Relaxed surfaces of ZnGaLiSi3S3 (Pmc21)

Miller indices refer to the conventional cell with roughly a = 3.8 Å, b = 60.3 Å, c = 6.3 Å. A slab's termination, or an adsorbate's site, needn't be the most stable one. Unless it was free, the lattice is the bulk crystal's, which may come from another functional.

A (041) slab (32 Ga, 32 Li, 96 S, 96 Si and 32 Zn atoms), relaxed in r2SCAN+rVV10 with the first 108 atoms held:
288
Lattice="7.5496 0 0 0 65.221 0 0 0 25.6659" pbc="T T F"
S 0 64.049 10.693
S 3.775 64.049 10.693
Zn 0 61.725 10.79
Zn 3.775 61.725 10.79
Si 0 39.964 10.916
Si 3.775 39.964 10.916
Li 1.887 53.423 10.93
Li 5.662 53.423 10.93
Si 1.887 31.621 10.999
Si 5.662 31.621 10.999
Si 1.887 29.279 11.12
Si 5.662 29.279 11.12
Si 0 20.838 11.24
Si 3.775 20.838 11.24
S 0 54.81 11.207
S 3.775 54.81 11.207
S 1.887 46.329 11.268
S 5.662 46.329 11.268
Ga 0 11.302 11.514
Ga 3.775 11.302 11.514
S 0 13.567 11.487
S 3.775 13.567 11.487
Li 1.887 43.889 11.512
Li 5.662 43.889 11.512
Zn 1.887 2.776 11.558
Zn 5.662 2.776 11.558
Si 1.887 22.181 11.555
Si 5.662 22.181 11.555
S 0 4.12 11.915
S 3.775 4.12 11.915
Si 0 35.559 11.905
Si 3.775 35.559 11.905
Zn 1.887 58.697 12.038
Zn 5.662 58.697 12.038
S 1.887 61.021 11.959
S 5.662 61.021 11.959
Si 1.887 36.892 12.204
Si 5.662 36.892 12.204
Li 1.887 17.655 12.254
Li 5.662 17.655 12.254
Si 0 28.55 12.281
Si 3.775 28.55 12.281
Ga 0 50.25 12.272
Ga 3.775 50.25 12.272
Si 0 26.212 12.404
Si 3.775 26.212 12.404
S 1.887 51.567 12.488
S 5.662 51.567 12.488
S 1.887 10.53 12.602
S 5.662 10.53 12.602
S 0 19.157 12.622
S 3.775 19.157 12.622
Li 1.887 8.117 12.827
Li 5.662 8.117 12.827
S 0 43.095 12.839
S 3.775 43.095 12.839
Zn 0 64.981 12.834
Zn 3.775 64.981 12.834
Si 0 40.93 13.062
Si 3.775 40.93 13.062
S 1.887 1.087 13.156
S 5.662 1.087 13.156
Si 1.887 32.489 13.183
Si 5.662 32.489 13.183
S 0 58.005 13.244
S 3.775 58.005 13.244
Ga 0 55.667 13.268
Ga 3.775 55.667 13.268
Si 0 33.827 13.481
Si 3.775 33.827 13.481
Li 1.887 47.222 13.522
Li 5.662 47.222 13.522
Ga 0 14.439 13.604
Ga 3.775 14.439 13.604
Si 1.887 25.487 13.562
Si 5.662 25.487 13.562
Si 1.887 23.154 13.696
Si 5.662 23.154 13.696
S 1.887 15.765 13.817
S 5.662 15.765 13.817
S 0 48.639 13.863
S 3.775 48.639 13.863
S 0 7.339 14.007
S 3.775 7.339 14.007
Zn 0 5.075 14.107
Zn 3.775 5.075 14.107
Zn 1.887 61.954 14.105
Zn 5.662 61.954 14.105
Si 1.887 40.21 14.239
Si 5.662 40.21 14.239
Si 1.887 37.855 14.348
Si 5.662 37.855 14.348
S 1.887 55.037 14.434
S 5.662 55.037 14.434
S 0 63.278 14.418
S 3.775 63.278 14.418
Si 0 29.415 14.467
Si 3.775 29.415 14.467
Li 1.887 52.59 14.696
Li 5.662 52.59 14.696
Ga 0 20.027 14.801
Ga 3.775 20.027 14.801
Si 0 22.412 14.841
Si 3.775 22.412 14.841
Si 1.887 30.756 14.764
Si 5.662 30.756 14.764
Li 1.887 11.381 14.883
Li 5.662 11.381 14.883
S 3.866 40.593 7.016
S 1.799 64.001 7.243
S 5.746 64.006 7.241
S 0.004 55.684 7.43
S 3.779 55.68 7.424
Si 1.911 23.92 7.49
Zn 3.773 63.087 7.472
Si 4.203 24.688 7.696
Si 3.746 31.311 7.691
Si 7.533 31.319 7.676
Si 3.9 38.714 7.836
Si 5.712 22.197 7.91
Si 7.543 39.232 7.932
Li 5.663 6.001 8.048
S 3.778 46.508 7.964
S 0.001 46.587 7.952
Li 1.862 45.242 8.116
Li 5.692 45.239 8.127
Ga 3.771 53.695 8.148
S 0.151 5.002 8.187
S 3.628 4.997 8.187
S 1.879 13.913 8.19
S 5.654 13.922 8.191
Si 1.862 30.083 8.191
Si 5.639 30.099 8.156
Si 5.737 35.293 8.176
Ga 7.545 53.698 8.151
Si 1.971 21.789 8.311
Si 7.519 26.602 8.378
Si 5.846 37.653 8.435
Si 1.834 37.829 8.385
S 0.001 61.045 8.543
S 1.885 52.457 8.566
S 5.661 52.457 8.566
S 3.776 60.91 8.566
Si 3.788 26.805 8.67
Zn 0 2.864 8.788
Zn 3.777 2.857 8.785
Si 4.009 20.774 8.826
Si 7.462 20.776 8.815
Ga 3.77 12.945 8.947
Ga 7.54 12.945 8.947
Zn 1.808 59.809 8.872
Zn 5.744 59.809 8.872
Si 1.779 27.943 8.983
Si 5.756 27.987 9.019
Si 1.896 35.578 8.97
Li 1.884 49.998 9.017
Li 5.66 49.996 9.014
Ga 0.007 41.552 9.127
S 1.855 42.901 9.106
S 5.707 42.903 9.13
Ga 0.098 18.472 9.242
Ga 3.78 41.613 9.158
S 3.784 10.717 9.299
S 7.533 10.717 9.299
Ga 3.893 18.468 9.259
S 1.887 1.797 9.443
S 5.665 1.809 9.436
Zn 5.689 64.547 9.392
Zn 1.86 64.554 9.392
Si 3.946 34.748 9.639
Zn 0.003 56.47 9.577
Zn 3.778 56.465 9.569
Li 1.884 9.308 9.7
Si 7.445 34.69 9.679
S 5.771 17.239 9.809
S 1.988 17.255 9.779
Si 5.656 23.723 9.835
Si 0.005 32.348 9.802
Si 3.778 32.386 9.797
Si 1.798 23.859 9.931
S 1.893 57.819 9.916
S 5.661 57.818 9.916
Li 5.659 9.421 10.049
Ga 0 47.03 10.087
Ga 3.774 47.017 10.083
Si 7.448 25.2 10.234
S 3.772 49.346 10.199
S 7.546 49.356 10.203
Ga 0.07 5.759 10.287
Ga 3.707 5.757 10.286
Si 3.754 25.091 10.303
S 5.663 7.079 10.455
S 1.89 7.135 10.643
Li 1.892 14.866 10.57
Li 5.669 14.862 10.579
Si 5.657 38.615 10.639
Si 1.887 38.628 10.669
Ga 0.011 44.136 14.886
S 0.001 12.771 15.022
S 3.773 12.772 15.022
Ga 3.788 44.032 15.026
S 1.918 45.425 15.001
S 5.655 45.427 15.002
S 5.661 4.241 15.106
S 1.886 4.227 15.151
Zn 5.589 1.912 15.312
Zn 1.918 1.889 15.42
Si 3.78 37.121 15.538
S 5.663 60.099 15.546
Si 7.534 37.14 15.55
Zn 0.003 58.584 15.59
Zn 3.774 58.584 15.588
S 1.888 60.105 15.554
Si 1.885 26.302 15.742
Si 0.059 34.79 15.676
Si 3.608 34.771 15.679
S 1.887 19.099 15.756
S 5.663 19.111 15.762
Si 5.613 26.308 15.847
S 3.775 51.639 15.845
S 0 51.661 15.837
Ga 0 49.305 16.043
Ga 3.9 8.126 16.136
Ga 7.514 8.157 16.127
Li 1.884 16.653 16.134
Li 5.661 16.674 16.115
Si 7.541 27.638 16.074
Si 3.731 27.696 16.108
Ga 3.775 49.272 16.052
Si 5.607 33.828 16.337
S 1.939 9.399 16.352
S 5.695 9.486 16.438
Si 1.957 41.439 16.391
Si 5.615 41.442 16.392
S 7.502 1.3 16.53
S 3.789 1.333 16.598
Zn 3.769 64.288 16.646
Si 0.013 42.704 16.745
Zn 7.517 64.229 16.67
Li 1.889 55.972 16.78
Li 5.66 55.973 16.779
Si 1.892 24.288 16.923
Zn 1.934 5.607 16.97
Si 5.698 31.58 17.008
Si 1.69 31.944 16.951
Si 3.787 42.711 17.018
Si 1.824 34.272 17.118
Zn 1.884 61.629 17.06
Zn 5.645 61.604 17.068
Si 3.852 23.1 17.18
Si 7.48 23.101 17.176
Si 1.899 39.29 17.245
Si 5.755 39.279 17.215
S 1.874 48.612 17.18
S 5.675 48.611 17.18
Zn 5.741 5.148 17.345
Ga 3.825 13.794 17.317
Ga 7.491 13.789 17.317
S 3.785 15.985 17.264
S 7.534 15.981 17.265
Li 1.6 45.974 17.3
Li 5.964 45.967 17.305
S 0 57.239 17.293
S 3.775 57.245 17.294
Si 5.665 24.544 17.384
Si 3.566 30.765 17.542
Ga 0 52.917 17.63
Ga 3.775 52.906 17.628
S 0.033 6.538 17.726
S 3.864 6.472 17.729
Si 0.845 29.127 17.66
Si 3.819 38.105 17.686
Si 0.05 38.015 17.768
Li 1.885 20.303 17.868
Li 5.666 20.267 17.903
S 5.637 63.537 17.925
S 1.876 63.567 17.905
Zn 6.341 2.909 18.004
S 5.656 12.747 18.144
S 1.885 12.933 18.234
Si 3.078 28.636 18.183
S 0.013 44.248 18.202
Li 1.926 10.655 18.317
Si 0.005 31.12 18.42
S 3.78 21.521 18.513
S 7.545 21.527 18.517
S 1.89 53.78 18.483
S 5.66 53.78 18.483

A (120) slab (24 Ga, 24 Li, 72 S, 72 Si and 24 Zn atoms), relaxed in r2SCAN+rVV10 with the first 80 atoms held:
216
Lattice="6.2821 0 0 0 60.6576 0 0 0 25.1276" pbc="T T F"
Ga 6.228 14.246 10.605
S 3.939 14.257 10.607
Si 1.021 28.978 10.551
Si 3.372 29.019 10.556
Si 0.231 31.169 10.826
Si 4.162 31.21 10.831
S 0.798 45.931 10.775
Ga 3.087 45.942 10.777
Zn 3.01 1.923 10.962
S 0.671 1.957 10.966
S 3.94 48.03 11.039
Ga 6.233 48.015 11.037
S 3.806 4.08 11.232
Zn 6.129 4.115 11.237
S 0.858 18.941 11.194
Ga 3.205 18.905 11.19
Si 1.024 35.575 11.379
Si 3.373 35.637 11.386
Si 0.23 21.009 11.454
Si 4.16 21.073 11.462
S 0.724 52.597 11.612
Ga 2.957 52.594 11.611
Si 0.249 37.762 11.653
Si 4.18 37.835 11.662
S 0.649 8.382 11.772
Li 3.076 8.52 11.789
S 3.835 54.744 11.881
Zn 6.226 54.708 11.876
Si 1.024 25.434 12.009
Si 3.375 25.485 12.015
Li 6.23 10.722 12.066
S 3.798 10.815 12.077
Li 3.08 42.246 12.215
S 0.658 42.255 12.217
Si 0.231 27.628 12.284
Si 4.162 27.672 12.29
S 0.669 59.123 12.43
Zn 3.004 59.088 12.426
Li 6.22 44.529 12.502
S 3.795 44.574 12.507
S 0.654 15.144 12.62
Li 3.079 15.189 12.626
S 3.81 0.595 12.697
Zn 6.145 0.63 12.702
Si 1.021 32.045 12.838
Si 3.372 32.09 12.844
S 3.799 17.463 12.911
Li 6.221 17.472 12.912
Si 0.234 34.233 13.112
Si 4.165 34.284 13.119
S 0.657 48.903 13.05
Li 3.089 48.996 13.062
S 0.694 4.974 13.247
Zn 3.085 5.01 13.251
Li 6.217 51.198 13.338
S 3.79 51.336 13.356
S 3.865 7.121 13.516
Ga 6.098 7.124 13.516
Si 1.039 21.883 13.466
Si 3.39 21.956 13.475
Si 0.232 24.081 13.741
Si 4.165 24.143 13.749
Si 1.019 38.645 13.666
Si 3.371 38.709 13.674
Ga 0.064 40.813 13.938
S 3.999 40.777 13.933
S 0.665 55.638 13.895
Zn 2.988 55.603 13.891
S 0.799 11.688 14.089
Ga 3.092 11.703 14.091
S 3.812 57.761 14.162
Zn 6.151 57.795 14.166
Si 1.021 28.508 14.297
Si 3.372 28.549 14.302
S 3.939 13.787 14.352
Ga 6.228 13.776 14.351
S 0.798 45.461 14.521
Ga 3.087 45.472 14.522
Si 0.231 30.699 14.571
Si 4.162 30.74 14.576
S 0.754 46.382 6.8
S 0.617 2.359 7.117
S 3.887 48.501 7.083
S 3.786 4.651 7.373
S 0.885 19.485 7.423
Si 4.12 30.669 7.369
Si 1.021 35.898 7.432
Si 4.133 21.799 7.455
Ga 2.819 46.621 7.592
S 0.706 53.092 7.601
Zn 2.742 2.723 7.68
Ga 5.969 48.057 7.744
Si 0.064 30.603 7.754
Zn 5.916 4.231 7.9
Si 4.211 38.245 7.917
S 0.634 8.773 7.994
Ga 3.136 19.731 7.971
Si 6.231 21.228 8.137
Si 1.035 26.099 8.093
Si 3.158 36.22 8.09
S 3.786 55.297 8.063
Li 2.917 9.182 8.299
Si 0.098 37.799 8.335
S 3.8 11.325 8.352
Si 4.214 28.495 8.434
S 0.589 42.637 8.402
Ga 2.729 53.377 8.357
Li 6.109 10.965 8.495
Si 3.205 26.368 8.504
Si 0.248 28.309 8.462
S 0.592 59.52 8.527
Li 2.885 42.645 8.563
Zn 5.973 54.858 8.55
S 3.821 45.053 8.727
Li 0.035 44.804 8.782
S 3.824 1.082 8.924
Zn 6.219 1.052 8.877
S 0.63 15.617 9.019
Li 2.925 15.591 8.959
Si 3.386 32.331 8.957
Si 1.046 32.378 8.994
Zn 2.705 59.789 9.105
Li 6.249 17.796 9.176
S 3.796 17.953 9.162
S 0.639 49.365 9.227
Si 0.267 34.627 9.279
Si 4.196 34.557 9.304
Li 3.109 49.472 9.306
Zn 3.082 5.512 9.406
S 0.694 5.427 9.534
Li 6.233 51.742 9.522
Si 3.455 22.474 9.644
S 3.766 51.82 9.554
Ga 6.099 7.687 9.657
Si 1.084 22.482 9.706
S 3.862 7.568 9.81
Si 0.254 24.714 9.887
Si 4.176 24.734 9.914
Si 1.034 39.173 9.921
Si 3.38 39.184 9.899
Ga 0.076 41.358 10.137
S 0.662 56.134 10.138
Ga 3.091 12.172 10.214
S 3.991 41.251 10.17
Zn 3.005 56.102 10.166
S 0.795 12.15 10.397
S 3.811 58.252 10.39
Zn 6.166 58.377 10.358
S 0.67 1.466 14.737
S 3.936 47.568 14.731
Zn 3.025 1.34 14.77
Ga 6.233 47.546 14.914
S 3.803 3.584 14.99
Zn 6.146 3.616 14.961
Ga 3.217 18.36 14.991
S 0.85 18.467 14.957
Si 0.239 20.534 15.228
Si 4.175 20.545 15.206
Si 1.035 34.984 15.214
Si 3.395 35.004 15.241
S 0.721 52.15 15.318
Si 4.225 37.236 15.421
Si 0.314 37.244 15.484
Ga 2.958 52.031 15.471
S 0.625 7.898 15.574
Li 3.092 7.976 15.606
S 3.835 54.291 15.594
Zn 6.223 54.206 15.722
Li 6.251 10.245 15.822
Si 3.408 25.091 15.849
Si 1.055 25.161 15.823
S 3.78 10.353 15.901
S 0.655 41.765 15.966
Li 3.108 41.922 15.952
Zn 5.846 60.586 16.022
Si 4.188 27.34 16.133
S 3.771 44.101 16.108
Si 0.245 27.387 16.17
Li 6.066 44.127 16.168
S 0.683 58.636 16.204
Li 3.176 14.914 16.345
Zn 3.078 58.666 16.25
S 0.68 14.665 16.4
S 3.733 0.198 16.601
Zn 2.832 4.86 16.577
Li 6.026 17.073 16.565
Si 0.064 33.35 16.623
Li 2.968 48.753 16.633
S 3.73 17.081 16.725
Si 1.073 31.223 16.694
Si 3.389 31.409 16.666
Ga 5.87 6.341 16.77
Si 3.24 21.919 16.793
S 0.659 48.393 16.775
Li 6.058 50.536 16.828
Si 0.017 23.498 17.038
Si 4.176 33.619 17.034
Si 3.09 38.49 16.991
S 0.645 4.421 17.065
S 3.775 50.945 17.133
Si 1.07 21.473 17.211
Ga 6.277 39.987 17.157
Zn 2.775 55.487 17.227
Ga 2.828 11.661 17.383
Si 3.205 29.114 17.374
Zn 5.883 56.995 17.447
S 3.847 6.626 17.526
Ga 5.96 13.097 17.536
Si 4.162 23.82 17.695
Si 0.992 37.919 17.673
S 4.026 40.232 17.705
Si 0.979 29.049 17.759
S 0.645 55.066 17.754
S 0.746 11.217 18.045
S 3.758 57.359 18.011
S 3.895 13.336 18.328

A (031) slab (16 Ga, 16 Li, 48 S, 48 Si and 16 Zn atoms), relaxed in r2SCAN+rVV10 with the first 57 atoms held:
144
Lattice="3.7748 0 0 0 63.0676 0 0 0 25.8188" pbc="T T F"
Zn 1.887 2.036 10.709
S 1.887 46.595 10.744
S 1.887 4.349 10.818
Si 1.887 37.112 10.809
Li 1.887 44.142 10.763
Si 1.887 23.295 11.032
Li 1.887 11.462 11.131
Si 1.887 25.629 11.113
Li 1.887 53.689 11.06
Si 1.887 32.637 11.379
S 0 55.044 11.463
S 0 12.871 11.581
Zn 0 61.969 11.683
S 0 1.224 11.801
Ga 0 20.079 11.845
Si 0 33.942 11.799
Ga 0 8.187 12.018
Si 0 41.053 12.035
S 0 43.229 12.011
Si 0 22.45 12.104
Ga 0 50.407 12.105
Si 0 29.457 12.375
S 1.887 51.697 12.44
S 1.887 9.42 12.505
Zn 1.887 58.839 12.648
Li 1.887 16.693 12.774
S 1.887 19.095 12.776
Si 1.887 30.766 12.794
S 1.887 61.16 12.783
Zn 1.887 5.076 13.025
Si 1.887 37.873 13.033
Si 1.887 40.228 13.141
Li 1.887 47.276 13.071
Si 1.887 26.272 13.374
S 0 6.382 13.503
S 0 48.656 13.541
Ga 0 55.709 13.594
Ga 0 13.57 13.765
Si 0 27.584 13.793
S 0 58.039 13.785
S 0 15.828 13.946
Zn 0 1.955 14.018
Si 0 34.687 14.029
Si 0 37.034 14.125
Ga 0 43.965 14.24
Si 0 23.091 14.368
S 1.887 45.304 14.443
S 1.887 3.247 14.461
Li 1.887 52.514 14.734
S 1.887 54.974 14.698
Li 1.887 10.278 14.78
S 1.887 12.701 14.777
Si 1.887 24.399 14.806
Si 1.887 31.507 15.025
Zn 1.887 61.892 15.006
Li 1.887 19.828 15.085
Si 1.887 33.851 15.119
Si 1.887 38.741 6.839
S 0 4.813 7.438
Si 1.887 36.572 7.537
S 0 47.401 7.559
Zn 1.887 3.719 7.745
Si 0 32.918 7.651
Li 1.887 46.012 7.723
S 0 56.278 7.724
Si 0 25.568 7.818
S 0 14.133 7.995
Si 0 35.27 8.063
Si 0 20.924 8.194
Si 1.887 24.306 8.235
Ga 0 54.197 8.241
S 1.887 1.469 8.326
S 1.887 43.479 8.29
Li 1.887 49.25 8.311
Ga 0 12.082 8.535
S 1.887 52.959 8.583
S 1.887 10.822 8.686
Ga 0 42.207 8.666
Zn 0 0.369 8.755
Si 1.887 22.132 8.842
Si 1.887 32.328 8.928
Li 1.887 8.478 9.032
Si 1.887 38.873 9.221
S 0 61.286 9.325
Li 1.887 17.998 9.379
Si 1.887 30.076 9.44
Zn 1.887 60.061 9.6
S 0 19.262 9.666
Zn 0 5.274 9.783
Si 0 40.137 9.828
Ga 0 47.538 9.795
S 0 7.535 9.854
S 0 49.785 9.922
Zn 0 56.723 9.921
Si 0 26.5 9.974
Si 0 28.883 10.071
Ga 0 14.713 10.209
Si 0 35.807 10.38
S 1.887 15.958 10.537
S 1.887 58.081 10.465
S 0 0.076 15.421
Si 1.887 40.872 15.429
S 0 21.246 15.507
S 0 9.364 15.775
Si 0 42.181 15.824
Ga 0 49.201 15.775
S 0 51.561 15.764
Zn 0 7 16.011
Si 0 28.389 16.024
Ga 0 16.368 16.221
Si 0 30.714 16.152
Zn 0 58.385 16.233
S 1.887 59.894 16.227
S 1.887 17.793 16.357
Si 1.887 38.774 16.417
Si 0 37.47 16.546
Li 1.887 45.966 16.836
S 1.887 48.49 16.846
Zn 1.887 3.96 16.923
S 1.887 6.243 16.919
Si 1.887 25.578 17.027
Li 1.887 13.607 17.219
Li 1.887 55.696 17.163
Si 1.887 27.896 17.322
Si 1.887 34.637 17.382
Si 0 24.36 17.457
Ga 0 10.514 17.614
S 0 14.83 17.73
Ga 0 21.97 17.731
Ga 0 52.602 17.694
S 0 56.859 17.746
Zn 0 0.914 17.847
S 0 3.127 17.859
Zn 1.887 61.237 17.907
S 0 45.032 18.041
Si 1.887 32.411 18.131
Si 0 42.988 18.119
Si 0 35.787 18.196
Li 1.887 18.815 18.395
Si 0 31.104 18.499
S 1.887 11.298 18.569
S 1.887 53.36 18.638
S 1.887 21.14 18.79
S 1.887 -0.005 18.954

A (031) slab (16 Ga, 16 Li, 48 S, 48 Si and 16 Zn atoms), relaxed in r2SCAN+rVV10 with the first 57 atoms held:
144
Lattice="3.7748 0 0 0 63.0676 0 0 0 25.8188" pbc="T T F"
Zn 1.887 2.036 10.709
S 1.887 46.595 10.744
S 1.887 4.349 10.818
Si 1.887 37.112 10.809
Li 1.887 44.142 10.763
Si 1.887 23.295 11.032
Li 1.887 11.462 11.131
Si 1.887 25.629 11.113
Li 1.887 53.689 11.06
Si 1.887 32.637 11.379
S 0 55.044 11.463
S 0 12.871 11.581
Zn 0 61.969 11.683
S 0 1.224 11.801
Ga 0 20.079 11.845
Si 0 33.942 11.799
Ga 0 8.187 12.018
Si 0 41.053 12.035
S 0 43.229 12.011
Si 0 22.45 12.104
Ga 0 50.407 12.105
Si 0 29.457 12.375
S 1.887 51.697 12.44
S 1.887 9.42 12.505
Zn 1.887 58.839 12.648
Li 1.887 16.693 12.774
S 1.887 19.095 12.776
Si 1.887 30.766 12.794
S 1.887 61.16 12.783
Zn 1.887 5.076 13.025
Si 1.887 37.873 13.033
Si 1.887 40.228 13.141
Li 1.887 47.276 13.071
Si 1.887 26.272 13.374
S 0 6.382 13.503
S 0 48.656 13.541
Ga 0 55.709 13.594
Ga 0 13.57 13.765
Si 0 27.584 13.793
S 0 58.039 13.785
S 0 15.828 13.946
Zn 0 1.955 14.018
Si 0 34.687 14.029
Si 0 37.034 14.125
Ga 0 43.965 14.24
Si 0 23.091 14.368
S 1.887 45.304 14.443
S 1.887 3.247 14.461
Li 1.887 52.514 14.734
S 1.887 54.974 14.698
Li 1.887 10.278 14.78
S 1.887 12.701 14.777
Si 1.887 24.399 14.806
Si 1.887 31.507 15.025
Zn 1.887 61.892 15.006
Li 1.887 19.828 15.085
Si 1.887 33.851 15.119
Si 1.887 38.689 6.852
S 0 4.814 7.438
Si 1.887 36.516 7.544
S 0 47.402 7.558
Zn 1.887 3.72 7.741
Si 0 32.869 7.659
Li 1.887 46.015 7.715
S 0 56.275 7.725
Si 0 25.628 7.78
S 0 14.136 7.993
Si 0 35.219 8.065
Si 0 20.99 8.215
Si 1.887 24.368 8.178
Ga 0 54.195 8.243
S 1.887 1.471 8.325
S 1.887 43.489 8.291
Li 1.887 49.258 8.312
Ga 0 12.08 8.524
S 1.887 52.956 8.583
S 1.887 10.824 8.681
Ga 0 42.222 8.675
Zn 0 0.371 8.755
Si 1.887 22.193 8.823
Si 1.887 32.295 8.945
Li 1.887 8.481 9.03
Si 1.887 38.876 9.231
S 0 61.287 9.324
Li 1.887 18.022 9.419
Si 1.887 30.03 9.421
S 0 19.304 9.646
Zn 1.887 60.062 9.6
Zn 0 5.272 9.783
Si 0 40.147 9.826
Ga 0 47.538 9.794
S 0 7.534 9.854
S 0 49.784 9.922
Zn 0 56.724 9.922
Si 0 26.486 9.974
Si 0 28.86 10.07
Ga 0 14.711 10.205
Si 0 35.805 10.378
S 1.887 15.959 10.536
S 1.887 58.081 10.464
S 0 0.077 15.421
Si 1.887 40.889 15.426
S 0 21.242 15.505
S 0 9.363 15.774
Si 0 42.191 15.822
Ga 0 49.203 15.775
S 0 51.563 15.764
Zn 0 6.997 16.007
Si 0 28.371 16.033
Si 0 30.704 16.147
Ga 0 16.369 16.217
Zn 0 58.385 16.235
S 1.887 59.894 16.228
S 1.887 17.791 16.352
Si 0 37.512 16.534
Si 1.887 38.819 16.453
Li 1.887 45.971 16.837
S 1.887 48.492 16.846
Zn 1.887 3.961 16.923
S 1.887 6.245 16.918
Si 1.887 25.54 17.029
Li 1.887 13.603 17.219
Li 1.887 55.698 17.163
Si 1.887 27.851 17.309
Si 1.887 34.683 17.374
Si 0 24.326 17.478
Ga 0 10.513 17.613
S 0 14.837 17.734
Ga 0 21.937 17.74
Ga 0 52.605 17.694
S 0 56.856 17.744
Zn 0 0.916 17.848
S 0 3.129 17.859
Zn 1.887 61.239 17.906
S 0 45.042 18.05
Si 1.887 32.466 18.109
Si 0 42.998 18.114
Si 0 35.829 18.172
Li 1.887 18.776 18.408
Si 0 31.171 18.48
S 1.887 11.298 18.568
S 1.887 53.361 18.638
S 1.887 21.101 18.793
S 1.887 -0.003 18.954
